Relaxed crystal structures

Zn3Sc2N4 (P4/mmm), relaxed in r2SCAN:
{"group": "P4/mmm", "cell": {"a": 3.097, "c": 12.867}, "sites": [["Zn", "1a", 0, 0, 0], ["Zn", "2h", 0.5, 0.5, 0.1634], ["Sc", "2g", 0, 0, 0.3138], ["N", "2g", 0, 0, 0.1419], ["N", "2h", 0.5, 0.5, 0.3234]]}

Zn3Sc2N4 (P-3m1), relaxed in r2SCAN:
{"group": "P-3m1", "cell": {"a": 6.621, "c": 5.404}, "sites": [["Sc", "1a", 0, 0, 0], ["Sc", "3e", 0.5, 0, 0], ["N", "6i", 0.1628, 0.3256, 0.2316], ["N", "2d", "2/3", "1/3", 0.2136], ["Zn", "6i", 0.181, 0.362, 0.6093]]}

Zn3Sc2N4 (P3m1), relaxed in r2SCAN:
{"group": "P3m1", "cell": {"a": 3.269, "c": 11.059}, "sites": [["N", "1a", 0, 0, 0], ["Sc", "1b", "1/3", "2/3", 0.1156], ["N", "1c", "2/3", "1/3", 0.2293], ["Zn", "1a", 0, 0, 0.3134], ["N", "1a", 0, 0, 0.4996], ["Zn", "1c", "2/3", "1/3", 0.4978], ["Zn", "1a", 0, 0, 0.6847], ["N", "1b", "1/3", "2/3", 0.7706], ["Sc", "1c", "2/3", "1/3", 0.8824]]}

Zn3Sc2N4 (R-3m), relaxed in r2SCAN:
{"group": "R-3m", "cell": {"a": 3.273, "c": 66.281}, "sites": [["Sc", "3a", 0, 0, 0], ["Sc", "3b", 0, 0, 0.5], ["Sc", "6c", 0, 0, 0.1279], ["N", "6c", 0, 0, 0.3522], ["Zn", "6c", 0, 0, 0.6998], ["N", "6c", 0, 0, 0.7307], ["Zn", "6c", 0, 0, 0.3973], ["Zn", "6c", 0, 0, 0.7616], ["N", "6c", 0, 0, 0.4424], ["N", "6c", 0, 0, 0.814]]}

Zn3Sc2N4 (P-3m1), relaxed in r2SCAN:
{"group": "P-3m1", "cell": {"a": 3.266, "c": 22.277}, "sites": [["N", "1a", 0, 0, 0], ["Sc", "2d", "1/3", "2/3", 0.0577], ["N", "2d", "2/3", "1/3", 0.1153], ["Sc", "2c", 0, 0, 0.1732], ["N", "2d", "1/3", "2/3", 0.2292], ["Zn", "2d", "2/3", "1/3", 0.2715], ["N", "2d", "2/3", "1/3", 0.3636], ["Zn", "2d", "1/3", "2/3", 0.3635], ["Zn", "2d", "2/3", "1/3", 0.4562], ["N", "1b", 0, 0, 0.5]]}

Mg3Sc2N4 (P63/mmc), relaxed in r2SCAN:
{"group": "P6_3/mmc", "cell": {"a": 3.318, "c": 22.473}, "sites": [["N", "2a", 0, 0, 0], ["Sc", "4f", "1/3", "2/3", 0.0568], ["N", "4f", "2/3", "1/3", 0.114], ["Mg", "4e", 0, 0, 0.1569], ["N", "2b", 0, 0, 0.25], ["Mg", "2d", "2/3", "1/3", 0.25]]}
